Relaxed surfaces of MgSbPt (F-43m)

Miller indices refer to the conventional cell with roughly a = 6.3 Å. A slab's termination, or an adsorbate's site, needn't be the most stable one. Unless it was free, the lattice is the bulk crystal's, which may come from another functional.

A (111) slab (2 Mg, 2 Pt and 2 Sb atoms), relaxed in RPBE with the first 3 atoms held:
6
Lattice="4.5298 0 0 -2.2649 3.9229 0 0 0 19.8679" pbc="T T F"
Sb 0 2.615 5.967
Pt 2.265 1.308 6.835
Mg 0 0 7.759
Sb 2.265 1.308 9.647
Pt 0 0 10.471
Mg 0 2.615 11.279

A (111) slab (2 Mg, 2 Pt and 2 Sb atoms), relaxed in RPBE with the first 3 atoms held:
6
Lattice="4.5298 0 0 -2.2649 3.9229 0 0 0 19.8679" pbc="T T F"
Mg 0 2.615 6.06
Pt 0 0 6.835
Sb 2.265 1.308 7.759
Mg 0 0 9.626
Pt 2.265 1.308 10.503
Sb 0 2.615 11.397

A (111) slab with C added as an adsorbate (1 C, 6 Mg, 6 Pt and 6 Sb atoms), relaxed in RPBE with the first 9 atoms held:
19
Lattice="0 7.8459 0 -6.7947 3.9229 0 0 0 19.8679" pbc="T T F"
Mg -4.53 2.615 6.06
Mg 0 2.615 6.06
Mg -2.265 6.538 6.06
Pt 0 0 6.835
Pt -2.265 3.923 6.835
Pt -4.53 7.846 6.835
Sb -2.265 1.308 7.759
Sb -4.53 5.231 7.759
Sb 0 5.231 7.759
Mg -6.777 11.699 9.537
Mg -4.472 7.947 9.612
Mg -2.301 4.025 9.666
Pt -2.061 1.413 10.537
Pt -0.013 5.313 10.507
Pt -4.798 5.384 10.614
C -0.106 1.729 10.894
Sb -4.43 2.631 11.39
Sb -2.327 6.538 11.428
Sb -6.233 7.19 12.183

A (111) slab with C added as an adsorbate (1 C, 6 Mg, 6 Pt and 6 Sb atoms), relaxed in RPBE with the first 9 atoms held:
19
Lattice="0 7.8459 0 -6.7947 3.9229 0 0 0 19.8679" pbc="T T F"
Sb -4.53 2.615 5.967
Sb 0 2.615 5.967
Sb -2.265 6.538 5.967
Pt -2.265 1.308 6.835
Pt -4.53 5.231 6.835
Pt 0 5.231 6.835
Mg 0 0 7.759
Mg -2.265 3.923 7.759
Mg -4.53 7.846 7.759
Sb 0 4.988 9.649
Sb -4.51 5.207 9.593
Sb -2.284 9.13 9.593
Pt 0 0.162 10.518
Pt -2.353 3.811 10.504
Pt -4.442 7.734 10.504
Mg 0 2.671 11.445
C 0 6.344 11.512
Mg -2.262 6.389 11.485
Mg -4.532 10.311 11.485

A (111) slab (6 Mg, 6 Pt and 6 Sb atoms), relaxed in RPBE with the first 9 atoms held:
18
Lattice="0 7.8459 0 -6.7947 3.9229 0 0 0 19.8679" pbc="T T F"
Mg -4.53 2.615 6.06
Mg 0 2.615 6.06
Mg -2.265 6.538 6.06
Pt 0 0 6.835
Pt -2.265 3.923 6.835
Pt -4.53 7.846 6.835
Sb -2.265 1.308 7.759
Sb -4.53 5.231 7.759
Sb 0 5.231 7.759
Mg -6.789 3.935 9.631
Mg -2.259 3.934 9.632
Mg -4.524 7.857 9.631
Pt -2.258 1.32 10.511
Pt -4.524 5.244 10.51
Pt -6.789 9.166 10.51
Sb -4.524 2.628 11.384
Sb -2.259 6.55 11.384
Sb -6.787 6.552 11.389

A (111) slab with CH3 added as an adsorbate (1 C, 3 H, 6 Mg, 6 Pt and 6 Sb atoms), relaxed in RPBE with the first 9 atoms held:
22
Lattice="0 7.8459 0 -6.7947 3.9229 0 0 0 19.8679" pbc="T T F"
Mg -4.53 2.615 6.06
Mg 0 2.615 6.06
Mg -2.265 6.538 6.06
Pt 0 0 6.835
Pt -2.265 3.923 6.835
Pt -4.53 7.846 6.835
Sb -2.265 1.308 7.759
Sb -4.53 5.231 7.759
Sb 0 5.231 7.759
Mg -2.28 3.93 9.631
Mg -0.001 7.828 9.631
Mg -4.517 7.853 9.631
Pt -4.51 5.218 10.51
Pt -0.001 5.253 10.511
Pt -2.286 9.14 10.509
Sb -0.001 2.613 11.307
Sb -2.266 6.537 11.395
Sb -4.53 10.46 11.395
C -0.006 2.605 13.505
H -0.017 1.562 13.84
H -0.904 3.131 13.845
H -5.896 7.038 13.851

A (111) slab with CH3 added as an adsorbate (1 C, 3 H, 6 Mg, 6 Pt and 6 Sb atoms), relaxed in RPBE with the first 9 atoms held:
22
Lattice="0 7.8459 0 -6.7947 3.9229 0 0 0 19.8679" pbc="T T F"
Sb -4.53 2.615 5.967
Sb 0 2.615 5.967
Sb -2.265 6.538 5.967
Pt -2.265 1.308 6.835
Pt -4.53 5.231 6.835
Pt 0 5.231 6.835
Mg 0 0 7.759
Mg -2.265 3.923 7.759
Mg -4.53 7.846 7.759
Sb -2.229 1.287 9.632
Sb -4.574 5.235 9.621
Sb -0.027 5.267 9.622
Pt -2.297 3.932 10.439
Pt -4.553 7.869 10.439
Pt -0.057 0.034 10.736
Mg -4.523 2.611 11.26
Mg -0.023 2.689 11.261
Mg -2.339 6.521 11.261
C -6.117 3.537 12.808
H -5.165 4.029 13.089
H -6.046 10.313 13.089
H -0.065 7.876 13.501
